Relaxed structures: Nb6Cr

A uniaxial stress strained Nb6Cr along [100]. Positive strain is tensile. Indices refer to the conventional cell of the ordered crystal (C2/m). On the cubic axes of the simpler crystal in which Nb and Cr aren't told apart, [100] is of the type <310>. The atoms and the rest of the lattice relaxed, so that the only stress is the imposed one.

Nb6Cr (C2/m), relaxed in BEEF-vdW (VASP):
{"group": "C2/m", "cell": {"a": 10.323, "b": 3.247, "c": 7.298, "beta": 98.45}, "sites": [["Cr", "2a", 0, 0, 0], ["Nb", "4i", 0.0688, 0.5, 0.7265], ["Nb", "4i", 0.1437, 0, 0.4307], ["Nb", "4i", 0.2044, 0.5, 0.1361]]}

Nb6Cr (C2/m), relaxed in HSE12s (our DFT code):
{"group": "C2/m", "cell": {"a": 10.219, "b": 3.203, "c": 7.394, "beta": 100.5}, "sites": [["Cr", "2a", 0, 0, 0], ["Nb", "4i", 0.0673, 0.5, 0.7282], ["Nb", "4i", 0.1446, 0, 0.4347], ["Nb", "4i", 0.1975, 0.5, 0.1327]]}

Nb6Cr (C2/m), relaxed in HSE06 (our DFT code):
{"group": "C2/m", "cell": {"a": 10.205, "b": 3.21, "c": 7.37, "beta": 100.21}, "sites": [["Cr", "2a", 0, 0, 0], ["Nb", "4i", 0.0678, 0.5, 0.728], ["Nb", "4i", 0.1448, 0, 0.4344], ["Nb", "4i", 0.1985, 0.5, 0.1334]]}

Nb6Cr (C2/m), relaxed in vdW-DF-cx (SIESTA):
{"group": "C2/m", "cell": {"a": 10.224, "b": 3.216, "c": 7.209, "beta": 98.22}, "sites": [["Cr", "2a", 0, 0, 0], ["Nb", "4i", 0.0683, 0.5, 0.7258], ["Nb", "4i", 0.1436, 0, 0.4294], ["Nb", "4i", 0.206, 0.5, 0.1363]]}

Nb6Cr (C2/m), -1% uniaxial strain along [100], relaxed in r2SCAN (our DFT code):
{"group": "C2/m", "cell": {"a": 10.133, "b": 3.245, "c": 7.375, "beta": 99.75}, "sites": [["Cr", "2a", 0, 0, 0], ["Nb", "4i", 0.0687, 0.5, 0.726], ["Nb", "4i", 0.1439, 0, 0.4309], ["Nb", "4i", 0.2027, 0.5, 0.1347]]}

Nb6Cr (C2/m), -1% uniaxial strain along [100], relaxed in PBEsol (our DFT code):
{"group": "C2/m", "cell": {"a": 10.07, "b": 3.217, "c": 7.266, "beta": 99.14}, "sites": [["Cr", "2a", 0, 0, 0], ["Nb", "4i", 0.0688, 0.5, 0.7252], ["Nb", "4i", 0.1437, 0, 0.4296], ["Nb", "4i", 0.2049, 0.5, 0.1356]]}

Nb6Cr (C2/m), -1% uniaxial strain along [100], relaxed in r2SCAN+rVV10 (our DFT code):
{"group": "C2/m", "cell": {"a": 10.127, "b": 3.234, "c": 7.341, "beta": 99.6}, "sites": [["Cr", "2a", 0, 0, 0], ["Nb", "4i", 0.0685, 0.5, 0.726], ["Nb", "4i", 0.144, 0, 0.4309], ["Nb", "4i", 0.2028, 0.5, 0.1348]]}

Nb6Cr (C2/m), -1% uniaxial strain along [100], relaxed in HSE12s (our DFT code):
{"group": "C2/m", "cell": {"a": 10.113, "b": 3.217, "c": 7.425, "beta": 100.58}, "sites": [["Cr", "2a", 0, 0, 0], ["Nb", "4i", 0.0675, 0.5, 0.7287], ["Nb", "4i", 0.1444, 0, 0.4348], ["Nb", "4i", 0.1978, 0.5, 0.1325]]}

Nb6Cr (C2/m), -0.5% uniaxial strain along [100], relaxed in r2SCAN (our DFT code):
{"group": "C2/m", "cell": {"a": 10.183, "b": 3.241, "c": 7.352, "beta": 99.6}, "sites": [["Cr", "2a", 0, 0, 0], ["Nb", "4i", 0.0686, 0.5, 0.7261], ["Nb", "4i", 0.144, 0, 0.431], ["Nb", "4i", 0.2026, 0.5, 0.1349]]}

Nb6Cr (C2/m), -0.5% uniaxial strain along [100], relaxed in PBEsol (our DFT code):
{"group": "C2/m", "cell": {"a": 10.12, "b": 3.213, "c": 7.242, "beta": 98.92}, "sites": [["Cr", "2a", 0, 0, 0], ["Nb", "4i", 0.0686, 0.5, 0.7254], ["Nb", "4i", 0.1438, 0, 0.4297], ["Nb", "4i", 0.205, 0.5, 0.1357]]}

Nb6Cr (C2/m), -0.5% uniaxial strain along [100], relaxed in r2SCAN+rVV10 (our DFT code):
{"group": "C2/m", "cell": {"a": 10.177, "b": 3.229, "c": 7.314, "beta": 99.33}, "sites": [["Cr", "2a", 0, 0, 0], ["Nb", "4i", 0.0684, 0.5, 0.7261], ["Nb", "4i", 0.1441, 0, 0.431], ["Nb", "4i", 0.2028, 0.5, 0.135]]}

Nb6Cr (C2/m), -0.5% uniaxial strain along [100], relaxed in HSE12s (our DFT code):
{"group": "C2/m", "cell": {"a": 10.164, "b": 3.21, "c": 7.41, "beta": 100.53}, "sites": [["Cr", "2a", 0, 0, 0], ["Nb", "4i", 0.0673, 0.5, 0.7285], ["Nb", "4i", 0.1445, 0, 0.4347], ["Nb", "4i", 0.1976, 0.5, 0.1326]]}

Nb6Cr (C2/m), +0.5% uniaxial strain along [100], relaxed in r2SCAN (our DFT code):
{"group": "C2/m", "cell": {"a": 10.288, "b": 3.232, "c": 7.287, "beta": 98.77}, "sites": [["Cr", "2a", 0, 0, 0], ["Nb", "4i", 0.0683, 0.5, 0.7267], ["Nb", "4i", 0.1442, 0, 0.4311], ["Nb", "4i", 0.2032, 0.5, 0.1354]]}

Nb6Cr (C2/m), +0.5% uniaxial strain along [100], relaxed in PBEsol (our DFT code):
{"group": "C2/m", "cell": {"a": 10.225, "b": 3.206, "c": 7.18, "beta": 98.21}, "sites": [["Cr", "2a", 0, 0, 0], ["Nb", "4i", 0.0682, 0.5, 0.7259], ["Nb", "4i", 0.1438, 0, 0.4297], ["Nb", "4i", 0.2056, 0.5, 0.1362]]}

Nb6Cr (C2/m), +0.5% uniaxial strain along [100], relaxed in r2SCAN+rVV10 (our DFT code):
{"group": "C2/m", "cell": {"a": 10.282, "b": 3.22, "c": 7.254, "beta": 98.59}, "sites": [["Cr", "2a", 0, 0, 0], ["Nb", "4i", 0.0682, 0.5, 0.7268], ["Nb", "4i", 0.1443, 0, 0.4309], ["Nb", "4i", 0.2034, 0.5, 0.1355]]}

Nb6Cr (C2/m), +0.5% uniaxial strain along [100], relaxed in HSE12s (our DFT code):
{"group": "C2/m", "cell": {"a": 10.269, "b": 3.198, "c": 7.38, "beta": 100.5}, "sites": [["Cr", "2a", 0, 0, 0], ["Nb", "4i", 0.0672, 0.5, 0.728], ["Nb", "4i", 0.1447, 0, 0.4347], ["Nb", "4i", 0.1973, 0.5, 0.1328]]}

Nb6Cr (C2/m), +1% uniaxial strain along [100], relaxed in r2SCAN (our DFT code):
{"group": "C2/m", "cell": {"a": 10.339, "b": 3.228, "c": 7.256, "beta": 98.34}, "sites": [["Cr", "2a", 0, 0, 0], ["Nb", "4i", 0.068, 0.5, 0.7271], ["Nb", "4i", 0.1443, 0, 0.4309], ["Nb", "4i", 0.2037, 0.5, 0.1357]]}

Nb6Cr (C2/m), +1% uniaxial strain along [100], relaxed in PBEsol (our DFT code):
{"group": "C2/m", "cell": {"a": 10.276, "b": 3.204, "c": 7.148, "beta": 97.85}, "sites": [["Cr", "2a", 0, 0, 0], ["Nb", "4i", 0.0679, 0.5, 0.7261], ["Nb", "4i", 0.1439, 0, 0.4297], ["Nb", "4i", 0.206, 0.5, 0.1364]]}

Nb6Cr (C2/m), +1% uniaxial strain along [100], relaxed in BEEF-vdW (VASP):
{"group": "C2/m", "cell": {"a": 10.424, "b": 3.238, "c": 7.255, "beta": 98.06}, "sites": [["Cr", "2a", 0, 0, 0], ["Nb", "4i", 0.0684, 0.5, 0.7269], ["Nb", "4i", 0.1437, 0, 0.4307], ["Nb", "4i", 0.2048, 0.5, 0.1365]]}

Nb6Cr (C2/m), +1% uniaxial strain along [100], relaxed in r2SCAN+rVV10 (our DFT code):
{"group": "C2/m", "cell": {"a": 10.333, "b": 3.217, "c": 7.224, "beta": 98.2}, "sites": [["Cr", "2a", 0, 0, 0], ["Nb", "4i", 0.068, 0.5, 0.7272], ["Nb", "4i", 0.1443, 0, 0.4308], ["Nb", "4i", 0.2038, 0.5, 0.1358]]}

Nb6Cr (C2/m), +1% uniaxial strain along [100], relaxed in HSE12s (our DFT code):
{"group": "C2/m", "cell": {"a": 10.319, "b": 3.193, "c": 7.365, "beta": 100.47}, "sites": [["Cr", "2a", 0, 0, 0], ["Nb", "4i", 0.0671, 0.5, 0.7279], ["Nb", "4i", 0.1447, 0, 0.4346], ["Nb", "4i", 0.1971, 0.5, 0.133]]}

Nb6Cr (C2/m), +1% uniaxial strain along [100], relaxed in HSE06 (our DFT code):
{"group": "C2/m", "cell": {"a": 10.306, "b": 3.197, "c": 7.345, "beta": 100.2}, "sites": [["Cr", "2a", 0, 0, 0], ["Nb", "4i", 0.0674, 0.5, 0.7276], ["Nb", "4i", 0.1449, 0, 0.4342], ["Nb", "4i", 0.1982, 0.5, 0.1335]]}

Nb6Cr (C2/m), +1% uniaxial strain along [100], relaxed in vdW-DF-cx (SIESTA):
{"group": "C2/m", "cell": {"a": 10.326, "b": 3.211, "c": 7.154, "beta": 97.7}, "sites": [["Cr", "2a", 0, 0, 0], ["Nb", "4i", 0.0678, 0.5, 0.7262], ["Nb", "4i", 0.1437, 0, 0.4295], ["Nb", "4i", 0.2064, 0.5, 0.1367]]}

Nb6Cr (C2/m), +1% uniaxial strain along [100], other dimensions held, relaxed in r2SCAN (our DFT code):
{"group": "C2/m", "cell": {"a": 10.34, "b": 3.236, "c": 7.324, "beta": 99.38}, "sites": [["Cr", "2a", 0, 0, 0], ["Nb", "4i", 0.0682, 0.5, 0.7264], ["Nb", "4i", 0.1441, 0, 0.4312], ["Nb", "4i", 0.2025, 0.5, 0.1352]]}

Nb6Cr (C2/m), +1% uniaxial strain along [100], other dimensions held, relaxed in PBEsol (our DFT code):
{"group": "C2/m", "cell": {"a": 10.276, "b": 3.209, "c": 7.212, "beta": 98.66}, "sites": [["Cr", "2a", 0, 0, 0], ["Nb", "4i", 0.0682, 0.5, 0.7258], ["Nb", "4i", 0.1438, 0, 0.4298], ["Nb", "4i", 0.2052, 0.5, 0.1362]]}

Nb6Cr (C2/m), +1% uniaxial strain along [100], other dimensions held, relaxed in r2SCAN+rVV10 (our DFT code):
{"group": "C2/m", "cell": {"a": 10.334, "b": 3.225, "c": 7.285, "beta": 99.08}, "sites": [["Cr", "2a", 0, 0, 0], ["Nb", "4i", 0.0681, 0.5, 0.7266], ["Nb", "4i", 0.1442, 0, 0.431], ["Nb", "4i", 0.2028, 0.5, 0.1354]]}

Nb6Cr (C2/m), +1% uniaxial strain along [100], other dimensions held, relaxed in HSE12s (our DFT code):
{"group": "C2/m", "cell": {"a": 10.321, "b": 3.203, "c": 7.397, "beta": 100.61}, "sites": [["Cr", "2a", 0, 0, 0], ["Nb", "4i", 0.067, 0.5, 0.7279], ["Nb", "4i", 0.1446, 0, 0.4346], ["Nb", "4i", 0.197, 0.5, 0.1327]]}
